Relaxed structures from a DFT study of the Si vacancy at the 30° Shockley partial in Si (Fd-3m)

They can include metastable forms and reference structures, such as a clean host or a free molecule. Learned potentials proposed many of the starting structures, and made any amorphous part.

The defect in the dipole's cell (Si575), relaxed in r2SCAN:
575
Lattice="20.5541 -18.8822 0.9265 19.5229 18.8822 -0.7957 0 0 15.3992" pbc="T T T"
Si 11.989 9.04 -0.324
Si 27.57 9.807 -0.254
Si 16.498 5.89 -0.151
Si 25.376 6.675 -0.152
Si 25.359 9.021 -0.173
Si 14.224 9.837 -0.224
Si 14.242 12.214 -0.225
Si 16.551 3.533 -0.078
Si 23.167 5.885 -0.108
Si 18.724 6.668 -0.117
Si 18.705 9.025 -0.142
Si 20.93 9.806 -0.132
Si 20.939 12.163 -0.113
Si 23.16 12.947 -0.133
Si 16.491 12.969 -0.142
Si 16.543 15.33 -0.086
Si 23.195 15.304 -0.075
Si 21.015 2.741 -0.03
Si 23.22 3.533 -0.045
Si 18.788 16.113 -0.045
Si 12.385 -0.414 0.144
Si 18.923 -0.398 0.091
Si 14.557 0.388 0.074
Si 21.13 0.388 0.078
Si 19.052 -2.753 0.186
Si 12.426 -2.784 0.268
Si 25.771 -2.724 0.265
Si 28.095 -6.635 0.403
Si 10.29 -6.044 0.438
Si 10.287 -3.734 0.437
Si 30.34 -3.396 0.436
Si 30.322 -5.8 0.494
Si 8.052 -6.741 0.559
Si 5.882 -2.78 0.669
Si 32.604 -2.69 0.792
Si 5.956 -0.397 0.843
Si 3.793 0.409 0.924
Si 39.489 -0.397 1.008
Si 37.271 0.402 1.024
Si 32.764 -0.34 1.159
Si 4.063 2.765 1.152
Si 6.331 3.533 1.237
Si 6.375 5.9 1.315
Si 33.09 3.603 1.428
Si 33.121 5.938 1.478
Si 8.623 6.656 1.515
Si 28.691 6.708 1.646
Si 28.687 9.046 1.65
Si 10.872 9.857 1.571
Si 9.19 -0.629 1.717
Si 10.949 2.694 1.681
Si 30.882 2.88 1.703
Si 13.133 5.884 1.679
Si 15.351 9.043 1.717
Si 13.172 3.519 1.765
Si 19.841 5.881 1.82
Si 26.487 5.917 1.776
Si 15.363 6.678 1.752
Si 22.058 6.664 1.818
Si 22.037 9.017 1.793
Si 17.586 9.816 1.774
Si 24.254 9.799 1.762
Si 24.255 12.147 1.776
Si 17.601 12.177 1.788
Si 19.833 12.958 1.814
Si 17.68 2.744 1.873
Si 24.325 2.754 1.895
Si 19.897 3.526 1.885
Si 26.507 3.573 1.86
Si 19.883 15.316 1.874
Si 22.11 16.108 1.868
Si 15.606 -0.401 2.049
Si 22.271 -0.396 2.006
Si 28.801 -0.363 2.001
Si 11.249 0.366 2.039
Si 17.813 0.391 2.017
Si 24.47 0.403 1.99
Si 17.935 -16.123 2.069
Si 20.168 -15.326 2.057
Si 20.226 -12.968 2.139
Si 20.185 -3.534 2.12
Si 15.729 -2.757 2.133
Si 22.404 -2.748 2.129
Si 15.811 -12.167 2.198
Si 22.459 -12.18 2.16
Si 15.818 -9.817 2.227
Si 22.482 -9.819 2.194
Si 18.034 -9.03 2.19
Si 24.715 -9.036 2.243
Si 18.017 -6.676 2.181
Si 24.709 -6.673 2.226
Si 13.572 -5.915 2.244
Si 20.235 -5.889 2.172
Si 13.531 -3.559 2.195
Si 26.907 -3.517 2.23
Si 26.94 -5.88 2.303
Si 9.173 -2.89 2.329
Si 29.128 -2.69 2.306
Si 30.871 0.613 2.266
Si 29.199 -9.84 2.399
Si 11.388 -9.081 2.35
Si 11.378 -6.74 2.372
Si 31.447 -6.638 2.451
Si 6.948 -5.969 2.506
Si 6.965 -3.628 2.545
Si 33.698 -5.893 2.632
Si 33.749 -3.531 2.692
Si 7.258 0.363 2.692
Si 36.013 -2.768 2.784
Si 2.699 -0.403 2.827
Si 0.499 0.401 2.858
Si 36.272 -0.412 2.975
Si 34.11 0.402 3.008
Si 7.475 2.706 3.146
Si 34.191 2.768 3.292
Si 32.024 6.712 3.428
Si 9.745 3.435 3.535
Si 9.749 5.829 3.475
Si 11.988 9.04 3.525
Si 29.789 3.713 3.605
Si 29.786 6.018 3.579
Si 11.983 6.656 3.575
Si 14.229 9.816 3.634
Si 27.586 9.795 3.609
Si 14.255 12.182 3.642
Si 14.316 2.738 3.733
Si 16.489 5.891 3.699
Si 23.179 5.885 3.747
Si 18.717 6.669 3.732
Si 25.387 6.683 3.709
Si 18.702 9.027 3.705
Si 25.365 9.03 3.684
Si 20.928 9.81 3.717
Si 20.942 12.168 3.732
Si 16.496 12.956 3.718
Si 23.166 12.953 3.713
Si 21.022 2.743 3.827
Si 27.647 2.776 3.759
Si 16.541 3.53 3.773
Si 23.227 3.532 3.818
Si 16.555 15.315 3.782
Si 23.214 15.31 3.768
Si 18.793 16.107 3.815
Si 18.967 -0.394 3.939
Si 21.174 0.392 3.934
Si 27.699 0.412 3.911
Si 21.262 -16.116 3.974
Si 16.874 -15.314 4.027
Si 23.508 -15.323 4.007
Si 19.064 -2.749 4.036
Si 12.231 -0.432 4.05
Si 25.53 -0.392 3.957
Si 14.445 0.386 3.956
Si 16.912 -12.96 4.103
Si 23.569 -12.962 4.087
Si 19.132 -12.173 4.077
Si 19.144 -9.816 4.111
Si 21.367 -9.032 4.117
Si 21.352 -6.675 4.107
Si 16.906 -5.894 4.108
Si 23.578 -5.894 4.137
Si 16.855 -3.54 4.058
Si 23.531 -3.537 4.078
Si 12.419 -2.78 4.126
Si 25.751 -2.741 4.121
Si 25.812 -12.185 4.157
Si 12.508 -9.84 4.25
Si 25.84 -9.817 4.181
Si 14.713 -9.035 4.165
Si 14.696 -6.685 4.158
Si 28.081 -9.034 4.298
Si 28.092 -6.653 4.252
Si 10.249 -5.926 4.296
Si 30.33 -5.831 4.345
Si 10.229 -3.563 4.301
Si 30.345 -3.443 4.285
Si 8.05 -6.738 4.418
Si 5.921 -2.8 4.511
Si 32.637 -2.736 4.612
Si 6.127 -0.434 4.625
Si 3.916 0.391 4.72
Si 30.945 0.602 4.72
Si 33.01 -0.404 4.917
Si 39.5 -0.407 4.913
Si 37.313 0.399 4.955
Si 4.075 2.755 4.99
Si 6.34 3.52 5.07
Si 33.132 3.609 5.249
Si 6.38 5.89 5.157
Si 33.139 5.945 5.324
Si 30.941 2.842 5.421
Si 8.626 6.65 5.361
Si 10.871 9.849 5.426
Si 10.92 2.681 5.546
Si 13.121 5.876 5.534
Si 28.695 9.034 5.532
Si 13.155 3.505 5.619
Si 26.504 5.896 5.627
Si 15.356 6.666 5.608
Si 28.71 6.693 5.556
Si 15.351 9.03 5.576
Si 22.034 9.02 5.642
Si 17.586 9.807 5.626
Si 24.25 9.804 5.613
Si 24.248 12.15 5.631
Si 17.61 12.165 5.641
Si 17.68 2.748 5.719
Si 24.355 2.744 5.747
Si 19.894 3.53 5.734
Si 26.554 3.544 5.689
Si 19.84 5.885 5.667
Si 22.057 6.667 5.665
Si 19.84 12.953 5.665
Si 19.898 15.31 5.724
Si 22.126 16.108 5.713
Si 29.014 -0.348 5.75
Si 17.837 0.394 5.842
Si 17.953 -16.116 5.933
Si 20.179 -15.317 5.919
Si 15.639 -0.401 5.857
Si 22.278 -0.397 5.893
Si 24.485 0.393 5.895
Si 20.232 -12.96 5.995
Si 15.825 -12.158 6.046
Si 22.462 -12.172 6.015
Si 22.486 -9.812 6.046
Si 18.039 -9.026 6.043
Si 18.017 -6.673 6.036
Si 20.235 -5.888 6.027
Si 13.538 -3.561 6.045
Si 20.183 -3.533 5.975
Si 15.736 -2.756 5.976
Si 22.401 -2.751 5.987
Si 11.09 0.346 5.989
Si 15.824 -9.81 6.08
Si 24.72 -9.03 6.096
Si 24.717 -6.666 6.076
Si 13.579 -5.915 6.089
Si 26.926 -3.506 6.075
Si 29.162 -2.686 6.143
Si 29.198 -9.848 6.25
Si 11.39 -9.077 6.183
Si 11.382 -6.74 6.178
Si 26.952 -5.874 6.15
Si 31.444 -6.65 6.311
Si 9.146 -2.881 6.306
Si 6.941 -5.974 6.366
Si 6.946 -3.633 6.426
Si 33.697 -5.908 6.486
Si 33.749 -3.548 6.541
Si 36.006 -2.77 6.639
Si 2.784 -0.404 6.636
Si 7.087 0.391 6.643
Si 0.594 0.401 6.683
Si 36.195 -0.406 6.865
Si 34.009 0.431 6.895
Si 9.139 -0.626 6.957
Si 7.443 2.724 7.016
Si 34.171 2.783 7.15
Si 9.741 5.835 7.331
Si 32.035 6.703 7.28
Si 9.728 3.444 7.392
Si 29.855 5.851 7.435
Si 11.979 6.659 7.43
Si 11.986 9.042 7.381
Si 29.897 3.476 7.472
Si 25.382 6.675 7.546
Si 25.361 9.02 7.527
Si 14.228 9.818 7.489
Si 27.579 9.792 7.466
Si 14.255 12.186 7.499
Si 14.327 2.737 7.579
Si 27.685 2.757 7.605
Si 16.546 3.535 7.623
Si 16.494 5.892 7.551
Si 23.173 5.882 7.593
Si 18.72 6.67 7.583
Si 18.703 9.027 7.559
Si 20.927 9.809 7.569
Si 20.937 12.166 7.588
Si 16.501 12.952 7.565
Si 23.158 12.951 7.569
Si 16.566 15.309 7.625
Si 23.194 15.307 7.627
Si 27.955 0.423 7.747
Si 21.019 2.741 7.67
Si 23.225 3.529 7.654
Si 18.807 16.107 7.661
Si 21.283 -16.114 7.825
Si 12.38 -0.415 7.843
Si 18.933 -0.396 7.8
Si 25.714 -0.388 7.797
Si 14.551 0.388 7.774
Si 21.145 0.388 7.794
Si 16.868 -15.317 7.883
Si 23.524 -15.322 7.853
Si 23.577 -12.962 7.935
Si 19.131 -12.172 7.931
Si 16.847 -3.539 7.912
Si 23.546 -3.528 7.926
Si 19.057 -2.75 7.89
Si 16.911 -12.961 7.957
Si 25.82 -12.189 8.003
Si 19.147 -9.815 7.964
Si 25.844 -9.819 8.031
Si 14.709 -9.041 8.018
Si 21.371 -9.028 7.969
Si 14.686 -6.69 8.012
Si 21.36 -6.67 7.957
Si 16.897 -5.894 7.961
Si 23.588 -5.887 7.986
Si 12.424 -2.785 7.969
Si 25.775 -2.741 7.97
Si 12.496 -9.832 8.102
Si 28.083 -9.033 8.148
Si 28.092 -6.651 8.104
Si 10.291 -6.046 8.142
Si 10.286 -3.735 8.139
Si 30.34 -3.43 8.143
Si 30.326 -5.822 8.2
Si 8.055 -6.751 8.27
Si 5.88 -2.777 8.369
Si 32.633 -2.741 8.454
Si 5.95 -0.394 8.543
Si 3.785 0.41 8.627
Si 39.575 -0.407 8.728
Si 32.95 -0.414 8.8
Si 37.391 0.396 8.759
Si 4.061 2.766 8.854
Si 6.33 3.534 8.938
Si 6.374 5.9 9.017
Si 33.132 3.596 9.136
Si 33.137 5.932 9.182
Si 8.623 6.657 9.218
Si 10.871 9.862 9.28
Si 9.184 -0.628 9.414
Si 10.947 2.694 9.38
Si 13.131 5.885 9.38
Si 28.726 6.639 9.37
Si 15.352 9.038 9.43
Si 28.703 8.997 9.365
Si 30.978 2.754 9.458
Si 13.17 3.519 9.465
Si 26.537 3.555 9.504
Si 19.839 5.882 9.518
Si 26.502 5.898 9.457
Si 15.362 6.674 9.459
Si 22.056 6.665 9.513
Si 22.035 9.018 9.491
Si 17.586 9.813 9.479
Si 24.252 9.798 9.46
Si 24.254 12.147 9.476
Si 17.604 12.173 9.499
Si 19.835 12.955 9.52
Si 17.678 2.744 9.571
Si 24.351 2.743 9.577
Si 19.895 3.527 9.581
Si 19.887 15.312 9.584
Si 22.113 16.109 9.575
Si 15.6 -0.403 9.747
Si 22.319 -0.394 9.711
Si 11.244 0.366 9.738
Si 17.806 0.39 9.714
Si 24.542 0.395 9.697
Si 17.955 -16.121 9.785
Si 20.182 -15.32 9.769
Si 20.234 -12.962 9.846
Si 20.192 -3.531 9.823
Si 15.727 -2.759 9.834
Si 22.414 -2.747 9.834
Si 29.012 -0.342 9.789
Si 15.823 -12.166 9.903
Si 22.465 -12.176 9.864
Si 15.823 -9.817 9.931
Si 22.486 -9.815 9.897
Si 18.039 -9.028 9.893
Si 24.72 -9.032 9.945
Si 18.021 -6.674 9.883
Si 24.716 -6.668 9.927
Si 13.571 -5.918 9.947
Si 20.24 -5.887 9.875
Si 13.529 -3.562 9.896
Si 26.922 -3.513 9.93
Si 26.948 -5.877 10.004
Si 9.171 -2.888 10.028
Si 29.148 -2.693 10.016
Si 29.198 -9.838 10.104
Si 11.388 -9.087 10.058
Si 11.376 -6.745 10.077
Si 31.197 0.478 10.092
Si 31.443 -6.631 10.168
Si 6.945 -5.965 10.205
Si 6.963 -3.624 10.245
Si 33.697 -5.887 10.341
Si 33.742 -3.519 10.39
Si 7.254 0.365 10.392
Si 36.022 -2.779 10.481
Si 2.714 -0.404 10.547
Si 0.522 0.4 10.59
Si 34.227 0.364 10.644
Si 36.371 -0.439 10.685
Si 7.475 2.707 10.846
Si 34.188 2.724 11.003
Si 32.017 6.676 11.132
Si 9.745 3.436 11.236
Si 9.75 5.83 11.176
Si 11.988 9.041 11.23
Si 29.815 5.893 11.313
Si 11.984 6.657 11.277
Si 14.225 9.827 11.342
Si 27.585 9.793 11.296
Si 14.316 2.737 11.431
Si 27.621 2.794 11.431
Si 29.826 3.539 11.369
Si 16.49 5.887 11.401
Si 23.178 5.882 11.436
Si 18.717 6.668 11.432
Si 25.389 6.672 11.391
Si 18.703 9.025 11.408
Si 25.366 9.021 11.374
Si 20.928 9.809 11.417
Si 14.246 12.2 11.353
Si 20.944 12.166 11.435
Si 16.492 12.959 11.425
Si 23.167 12.951 11.414
Si 21.026 2.742 11.516
Si 16.541 3.528 11.473
Si 23.233 3.529 11.497
Si 16.543 15.317 11.49
Si 23.216 15.309 11.472
Si 18.785 16.106 11.521
Si 18.963 -0.398 11.629
Si 21.17 0.389 11.615
Si 27.823 0.469 11.642
Si 21.273 -16.114 11.684
Si 16.867 -15.322 11.743
Si 23.515 -15.319 11.713
Si 19.06 -2.753 11.735
Si 12.228 -0.432 11.748
Si 25.631 -0.376 11.674
Si 14.441 0.385 11.653
Si 16.908 -12.971 11.811
Si 23.574 -12.958 11.792
Si 19.129 -12.175 11.783
Si 19.144 -9.818 11.815
Si 21.37 -9.027 11.82
Si 21.36 -6.669 11.809
Si 16.9 -5.902 11.808
Si 23.59 -5.881 11.839
Si 16.851 -3.547 11.758
Si 23.551 -3.524 11.781
Si 12.417 -2.78 11.825
Si 25.781 -2.722 11.826
Si 25.815 -12.181 11.86
Si 25.843 -9.811 11.884
Si 14.705 -9.052 11.867
Si 14.691 -6.698 11.86
Si 12.502 -9.867 11.954
Si 28.08 -9.026 12.003
Si 28.09 -6.643 11.958
Si 10.246 -5.925 11.995
Si 10.227 -3.562 12
Si 30.329 -3.422 12
Si 8.049 -6.74 12.11
Si 30.316 -5.816 12.063
Si 5.921 -2.796 12.211
Si 32.568 -2.635 12.245
Si 32.646 -0.222 12.239
Si 6.132 -0.432 12.331
Si 3.924 0.392 12.433
Si 39.492 -0.409 12.64
Si 37.299 0.399 12.686
Si 4.081 2.757 12.694
Si 6.344 3.522 12.772
Si 6.383 5.893 12.858
Si 32.955 3.405 12.96
Si 33.056 5.807 13.019
Si 8.629 6.654 13.062
Si 10.872 9.857 13.127
Si 10.922 2.68 13.245
Si 13.124 5.874 13.233
Si 28.696 6.691 13.226
Si 28.69 9.033 13.212
Si 30.712 2.438 13.269
Si 13.157 3.504 13.319
Si 26.489 5.899 13.32
Si 15.357 6.667 13.308
Si 15.351 9.032 13.275
Si 22.035 9.016 13.339
Si 17.587 9.808 13.327
Si 24.251 9.797 13.307
Si 24.25 12.144 13.328
Si 17.608 12.168 13.344
Si 17.683 2.745 13.416
Si 24.337 2.75 13.436
Si 19.898 3.528 13.427
Si 26.532 3.551 13.381
Si 19.842 5.882 13.364
Si 22.059 6.664 13.359
Si 19.839 12.953 13.366
Si 19.893 15.311 13.426
Si 22.123 16.107 13.414
Si 17.833 0.392 13.533
Si 17.954 -16.117 13.64
Si 20.182 -15.314 13.624
Si 15.636 -0.403 13.551
Si 22.26 -0.401 13.568
Si 29.172 0.03 13.556
Si 24.46 0.398 13.555
Si 20.237 -12.955 13.698
Si 15.761 -12.235 13.746
Si 22.469 -12.16 13.716
Si 22.499 -9.795 13.747
Si 18.013 -9.057 13.742
Si 18.003 -6.696 13.735
Si 20.224 -5.901 13.725
Si 13.536 -3.563 13.743
Si 20.177 -3.543 13.672
Si 15.733 -2.758 13.674
Si 22.396 -2.754 13.681
Si 11.094 0.347 13.689
Si 15.79 -9.864 13.779
Si 24.737 -8.999 13.796
Si 24.748 -6.622 13.778
Si 13.576 -5.918 13.787
Si 27.002 -3.39 13.78
Si 29.269 -2.461 13.849
Si 11.385 -9.083 13.877
Si 11.379 -6.744 13.874
Si 26.993 -5.797 13.853
Si 29.2 -9.842 13.951
Si 31.438 -6.639 14.012
Si 9.147 -2.88 14.006
Si 6.94 -5.969 14.057
Si 6.947 -3.63 14.123
Si 33.669 -5.837 14.169
Si 33.693 -3.443 14.218
Si 35.967 -2.744 14.327
Si 2.778 -0.406 14.345
Si 7.095 0.392 14.345
Si 0.585 0.4 14.398
Si 35.999 -0.372 14.508
Si 33.717 0.449 14.495
Si 9.146 -0.626 14.659
Si 7.447 2.724 14.716
Si 34.113 2.756 14.855
Si 9.744 5.835 15.029
Si 32.012 6.682 14.966
Si 9.732 3.445 15.092
Si 29.811 5.897 15.119
Si 11.982 6.658 15.127
Si 29.796 3.538 15.153
Si 14.331 2.737 15.278
Si 27.601 2.801 15.346
Si 27.8 0.463 15.423
Si 21.286 -16.115 15.525
Si 25.607 -0.379 15.477
Si 16.826 -15.333 15.571
Si 23.527 -15.32 15.552
Si 23.58 -12.959 15.633
Si 19.115 -12.181 15.626
Si 16.844 -3.543 15.608
Si 23.544 -3.527 15.62
Si 16.888 -12.978 15.653
Si 25.822 -12.184 15.701
Si 19.138 -9.824 15.66
Si 25.847 -9.812 15.729
Si 14.699 -9.051 15.713
Si 21.365 -9.032 15.666
Si 14.681 -6.697 15.708
Si 21.357 -6.673 15.654
Si 16.891 -5.899 15.658
Si 23.585 -5.884 15.684
Si 12.489 -9.846 15.792
Si 28.084 -9.022 15.845
